Relaxed structures: R-3m TlBiTe2(10-14) on Pm-3m BaSnO3(100)

2 cells of TlBiTe2(10-14) on 5 of BaSnO3(100), with [20-2-1] along [012]; the film is strained by +1.7% and −1.9% in the plane and +0.2% along its normal. The learned potential PET-MAD placed the film on the substrate, for up to three pairs of terminations. DFT then relaxed up to 6 Å on each side of the interface, with the rest of the substrate held and the rest of the film rigid, and the same atoms of each slab alone.

The interface (25 Ba, 14 Bi, 75 O, 25 Sn, 28 Te and 14 Tl atoms), relaxed in r2SCAN+rVV10:
181
Lattice="4.1233 8.2465 0 -8.2465 4.1233 0 0 0 56" pbc="T T F"
O -2.065 2.06 7.422
O -6.188 6.183 7.422
O -2.065 6.183 7.422
O 2.059 6.183 7.422
O -2.065 10.307 7.422
Ba -8.245 4.122 7.546
Ba -4.122 4.122 7.546
Ba 0.001 4.122 7.546
Ba -4.122 8.245 7.546
Ba 0.001 8.245 7.546
Sn -2.063 2.059 9.461
O 0 2.06 9.482
O -6.184 4.122 9.482
O -2.061 4.122 9.482
Sn -6.186 6.183 9.461
O -4.123 6.183 9.482
Sn -2.063 6.183 9.461
O 0 6.183 9.482
Sn 2.061 6.183 9.461
O -6.184 8.245 9.482
O -2.061 8.245 9.482
O 2.062 8.245 9.482
O -4.123 10.307 9.482
Sn -2.063 10.306 9.461
O 0 10.307 9.482
O -2.063 2.062 11.531
O -6.186 6.185 11.531
O -2.063 6.185 11.531
O 2.061 6.185 11.531
O -2.063 10.309 11.531
Ba -4.126 4.12 11.56
Ba -0.003 4.12 11.56
Ba -4.126 8.244 11.56
Ba -0.002 8.244 11.56
Ba 4.121 8.244 11.56
O -4.123 2.062 13.595
Sn -2.062 2.062 13.595
O 0 2.062 13.595
O -6.185 4.123 13.595
O -2.062 4.123 13.595
O 2.062 4.123 13.595
Sn -6.185 6.185 13.595
O -4.123 6.185 13.595
Sn -2.062 6.185 13.595
O 0 6.185 13.595
Sn 2.062 6.185 13.595
O -2.062 8.247 13.595
O 2.062 8.246 13.595
O -4.123 10.308 13.595
Sn -2.062 10.308 13.595
Ba 0 0 15.656
O -2.062 2.062 15.656
Ba -4.123 4.123 15.656
Ba 0 4.123 15.656
O -6.185 6.185 15.656
O -2.062 6.185 15.656
O 2.062 6.185 15.656
Ba -4.123 8.246 15.656
Ba 0 8.246 15.656
O -2.062 10.308 15.656
O -4.123 2.062 17.718
Sn -2.062 2.062 17.718
O 0 2.062 17.718
O -6.185 4.123 17.718
O -2.062 4.123 17.718
O 2.062 4.123 17.718
Sn -6.185 6.185 17.718
O -4.123 6.185 17.718
Sn -2.062 6.185 17.718
O 0 6.185 17.718
Sn 2.062 6.185 17.718
O -2.062 8.247 17.718
O 2.062 8.246 17.718
O -4.123 10.308 17.718
Sn -2.062 10.308 17.718
Ba 0 0 19.779
O -2.062 2.062 19.779
Ba -4.123 4.123 19.779
Ba 0 4.123 19.779
O -6.185 6.185 19.779
O -2.062 6.185 19.779
O 2.062 6.185 19.779
Ba -4.123 8.246 19.779
Ba 0 8.246 19.779
O -2.062 10.308 19.779
Sn -2.063 2.068 21.836
O -0.012 2.059 21.837
O -6.177 4.118 21.787
O -2.068 4.127 21.817
Sn -6.191 6.179 21.815
O -4.119 6.198 21.832
O -4.127 10.297 21.828
Sn -2.06 10.309 21.823
O 0.004 10.302 21.835
O 2.042 4.126 21.855
Sn -2.064 6.181 21.852
O -0.001 6.191 21.859
Sn 2.062 6.186 21.852
O -2.053 8.24 21.875
O 2.067 8.251 21.865
O -6.177 6.101 23.827
O -2.087 2.155 23.917
Ba -4.132 4.131 23.897
Ba 0.005 4.148 23.921
O 2.085 6.213 23.942
Ba 0.015 8.229 23.935
Ba 4.1 8.223 23.925
Ba -4.126 8.251 23.916
O -2.084 10.384 23.862
O -2.071 6.071 23.952
O -6.181 8.184 25.73
O 0.012 2.052 25.776
O -4.146 6.139 25.836
Sn -6.196 6.162 25.83
O -2.024 8.328 25.781
Sn -2.019 2.041 25.936
O -6.196 4.123 25.91
O -0.047 6.244 25.937
Sn -2.043 10.345 25.873
O 0.03 10.289 25.946
Sn 2.042 6.106 26.016
Sn -2.102 6.27 26.008
O 2.004 8.236 26.001
O -4.108 10.309 26.063
O -1.961 4.082 26.441
Tl 0.347 8.352 28.126
Bi -1.539 4.161 28.819
Te -2.604 7.083 28.845
Tl -3.679 10.429 28.789
Te 1.573 5.284 28.857
Te -0.508 1.249 28.976
Te -4.551 3.379 29.039
Bi -5.549 6.298 29.031
Bi -0.573 1.328 32.047
Te -1.538 4.289 31.992
Te -5.695 6.383 31.954
Bi -4.563 3.347 32.073
Tl 1.595 5.524 32.108
Tl -2.503 7.529 32.148
Te 0.609 8.69 32.165
Te -3.485 10.745 32.217
Te -0.447 1.416 35.249
Te -4.57 3.477 35.249
Tl -1.416 4.64 35.356
Tl -5.539 6.701 35.356
Bi 0.648 8.76 35.357
Bi -3.476 10.822 35.357
Te 1.742 5.794 35.463
Te -2.381 7.855 35.463
Te 0.655 8.774 38.517
Te -3.468 10.836 38.517
Tl -0.313 1.69 38.624
Tl -4.437 3.752 38.624
Bi 1.75 5.811 38.624
Bi -2.373 7.872 38.624
Te -1.279 4.906 38.73
Te -5.402 6.968 38.73
Te 1.758 5.825 41.784
Te -2.366 7.887 41.784
Bi -1.271 4.923 41.892
Bi -5.394 6.985 41.892
Tl 0.789 9.049 41.891
Tl -3.334 11.111 41.891
Te -0.176 1.956 41.997
Te -4.3 4.018 41.997
Te -1.201 5.061 45.099
Te -5.324 7.123 45.099
Tl 1.943 6.201 45.2
Tl -2.18 8.263 45.2
Te 0.978 9.433 45.242
Te -3.146 11.495 45.242
Bi -0.086 2.146 45.255
Bi -4.21 4.208 45.255
Bi 0.909 9.316 48.184
Bi -3.214 11.378 48.184
Te -0.133 2.061 48.293
Te -4.256 4.122 48.293
Tl -1.102 5.28 48.504
Te 2.066 6.461 48.493
Tl -5.225 7.342 48.504
Te -2.057 8.522 48.493

The strained slab of R-3m TlBiTe2(10-14) alone (14 Bi, 28 Te and 14 Tl atoms), relaxed in r2SCAN+rVV10:
56
Lattice="4.1233 8.2465 0 -8.2465 4.1233 0 0 0 33.6" pbc="T T F"
Te 1.425 5.222 6.923
Te -2.699 7.284 6.923
Tl 0.451 8.43 7.017
Tl -3.671 10.492 7.018
Te -0.497 1.376 7.146
Te -4.621 3.438 7.146
Bi -1.557 4.412 7.273
Bi -5.681 6.473 7.273
Bi -0.542 1.286 10.176
Bi -4.666 3.348 10.176
Te -1.611 4.305 10.208
Tl 1.555 5.482 10.175
Te -5.734 6.367 10.209
Tl -2.568 7.544 10.175
Te 0.579 8.683 10.344
Te -3.544 10.745 10.344
Te -0.447 1.473 13.421
Te -4.571 3.535 13.421
Tl -1.416 4.697 13.528
Tl -5.539 6.759 13.528
Bi 0.647 8.818 13.529
Bi -3.476 10.879 13.529
Te 1.742 5.851 13.635
Te -2.381 7.913 13.635
Te 0.655 8.832 16.689
Te -3.468 10.894 16.689
Tl -0.314 1.748 16.796
Tl -4.437 3.809 16.796
Bi 1.75 5.868 16.796
Bi -2.374 7.93 16.796
Te -1.279 4.963 16.902
Te -5.402 7.025 16.902
Te 1.757 5.883 19.956
Te -2.366 7.944 19.956
Bi -1.271 4.981 20.064
Bi -5.394 7.042 20.064
Tl 0.789 9.107 20.063
Tl -3.335 11.168 20.063
Te -0.177 2.014 20.169
Te -4.3 4.076 20.169
Te -1.201 5.119 23.27
Te -5.325 7.181 23.27
Bi -0.087 2.204 23.427
Bi -4.21 4.265 23.427
Tl 1.943 6.259 23.371
Tl -2.18 8.32 23.371
Te 0.977 9.491 23.414
Te -3.146 11.553 23.414
Bi 0.909 9.374 26.356
Bi -3.214 11.435 26.356
Te -0.133 2.118 26.465
Te -4.257 4.18 26.465
Tl -1.102 5.338 26.676
Te 2.066 6.518 26.665
Tl -5.226 7.399 26.676
Te -2.058 8.58 26.665

The interface (25 Ba, 14 Bi, 75 O, 25 Sn, 28 Te and 14 Tl atoms), relaxed in r2SCAN+rVV10:
181
Lattice="4.1233 8.2465 0 -8.2465 4.1233 0 0 0 56" pbc="T T F"
Sn -2.063 2.06 7.315
O -0.001 2.059 7.297
O -6.182 4.122 7.297
O -2.059 4.122 7.297
Sn -6.187 6.184 7.315
O -4.124 6.182 7.297
Sn -2.063 6.184 7.315
O -0.001 6.182 7.297
Sn 2.06 6.184 7.315
O -6.182 8.245 7.297
O -2.059 8.245 7.297
O 2.064 8.245 7.297
O -4.124 10.306 7.297
Sn -2.063 10.307 7.315
O -0.001 10.306 7.297
O -2.062 2.061 9.341
Ba -4.125 4.12 9.288
Ba -0.002 4.12 9.288
O -6.185 6.184 9.341
O -2.062 6.184 9.341
O 2.062 6.184 9.341
Ba -4.125 8.243 9.288
Ba -0.002 8.243 9.288
Ba 4.122 8.243 9.288
O -2.062 10.307 9.341
O -4.123 2.061 11.398
Sn -2.061 2.06 11.403
O 0.001 2.061 11.398
O -6.183 4.122 11.398
O -2.059 4.122 11.398
Sn -6.184 6.183 11.403
O -4.123 6.184 11.398
Sn -2.061 6.183 11.403
O 0.001 6.184 11.398
Sn 2.062 6.183 11.403
O -6.183 8.245 11.398
O -2.059 8.245 11.398
O 2.064 8.245 11.398
O -4.122 10.308 11.398
Sn -2.061 10.306 11.403
Ba 0 0 13.458
O -2.062 2.062 13.458
Ba -4.123 4.123 13.458
Ba 0 4.123 13.458
O -6.185 6.185 13.458
O -2.062 6.185 13.458
O 2.062 6.185 13.458
Ba -4.123 8.246 13.458
Ba 0 8.246 13.458
O -2.062 10.308 13.458
O -4.123 2.062 15.52
Sn -2.062 2.062 15.52
O 0 2.062 15.52
O -6.185 4.123 15.52
O -2.062 4.123 15.52
O 2.062 4.123 15.52
Sn -6.185 6.185 15.52
O -4.123 6.185 15.52
Sn -2.062 6.185 15.52
O 0 6.185 15.52
Sn 2.062 6.185 15.52
O -2.062 8.247 15.52
O 2.062 8.246 15.52
O -4.123 10.308 15.52
Sn -2.062 10.308 15.52
Ba 0 0 17.581
O -2.062 2.062 17.581
Ba -4.123 4.123 17.581
Ba 0 4.123 17.581
O -6.185 6.185 17.581
O -2.062 6.185 17.581
O 2.062 6.185 17.581
Ba -4.123 8.246 17.581
Ba 0 8.246 17.581
O -2.062 10.308 17.581
O -4.123 2.062 19.643
Sn -2.062 2.062 19.643
O 0 2.062 19.643
O -6.185 4.123 19.643
O -2.062 4.123 19.643
O 2.062 4.123 19.643
Sn -6.185 6.185 19.643
O -4.123 6.185 19.643
Sn -2.062 6.185 19.643
O 0 6.185 19.643
Sn 2.062 6.185 19.643
O -2.062 8.247 19.643
O 2.062 8.246 19.643
O -4.123 10.308 19.643
Sn -2.062 10.308 19.643
O -2.06 2.108 21.704
Ba -4.132 4.116 21.689
Ba 0.008 4.114 21.687
O -6.142 6.185 21.699
O -2.06 6.178 21.703
O 2.02 6.187 21.704
Ba 4.121 8.247 21.703
Ba -4.133 8.258 21.687
Ba 0.012 8.258 21.687
O -2.064 10.27 21.7
O -4.114 2.073 23.682
O -0.012 2.075 23.696
O -6.179 4.135 23.703
O 2.06 4.121 23.684
O 2.056 8.233 23.714
O -4.112 10.304 23.72
Sn -2.06 2.065 23.779
Sn -6.191 6.185 23.768
Sn -2.065 6.193 23.752
Sn 2.055 6.178 23.777
O -2.064 8.213 23.835
Sn -2.051 10.314 23.769
O -2.067 4.174 23.89
O -4.085 6.183 23.855
O -0.046 6.182 23.865
Ba -4.183 8.307 25.729
Ba 0.07 8.315 25.728
O -2.074 2.013 25.786
Ba 0.037 4.041 25.76
Ba -4.192 4.101 25.773
O 2.105 6.131 25.787
O -6.246 6.208 25.774
O -1.994 10.374 25.773
Ba -4.124 12.323 25.752
O -2.104 6.278 26.278
Bi -2.155 6.454 28.459
Te -3.416 9.685 28.939
Tl -4.387 2.426 29.142
Te -1.256 3.638 29.099
Te -5.298 5.737 29.052
Te 0.767 7.529 29.063
Tl -0.222 0.477 29.32
Bi 2.004 4.724 29.265
Bi -5.188 5.689 32.148
Te -2.282 6.63 32.082
Bi -1.247 3.733 32.247
Te 1.847 4.548 32.189
Tl -3.237 9.835 32.235
Te -4.215 2.742 32.323
Tl 0.858 7.779 32.305
Te -0.1 0.708 32.402
Te -1.176 3.708 35.409
Te -5.3 5.769 35.409
Bi -0.082 0.744 35.516
Bi -4.205 2.806 35.516
Tl 1.978 4.87 35.516
Tl -2.145 6.932 35.516
Te 1.013 8.086 35.622
Te -3.11 10.147 35.622
Te -0.074 0.758 38.676
Te -4.197 2.82 38.676
Tl -1.043 3.982 38.783
Tl -5.166 6.044 38.783
Bi 1.021 8.103 38.783
Bi -3.103 10.164 38.783
Te 2.115 5.136 38.889
Te -2.008 7.198 38.889
Te 1.028 8.117 41.943
Te -3.095 10.179 41.943
Tl 0.06 1.033 42.05
Tl -4.064 3.094 42.05
Bi 2.123 5.153 42.051
Bi -2 7.215 42.051
Te -0.906 4.248 42.157
Te -5.029 6.31 42.157
Te 2.193 5.292 45.258
Te -1.93 7.353 45.258
Te 0.248 1.417 45.401
Te -3.875 3.479 45.401
Bi -0.816 4.438 45.414
Bi -4.939 6.5 45.414
Tl 1.214 8.493 45.359
Tl -2.909 10.555 45.359
Bi 0.18 1.3 48.344
Bi -3.943 3.361 48.344
Te -0.863 4.352 48.452
Te -4.986 6.414 48.452
Tl 2.292 5.511 48.663
Tl -1.831 7.572 48.663
Te 1.337 8.753 48.652
Te -2.787 10.814 48.652
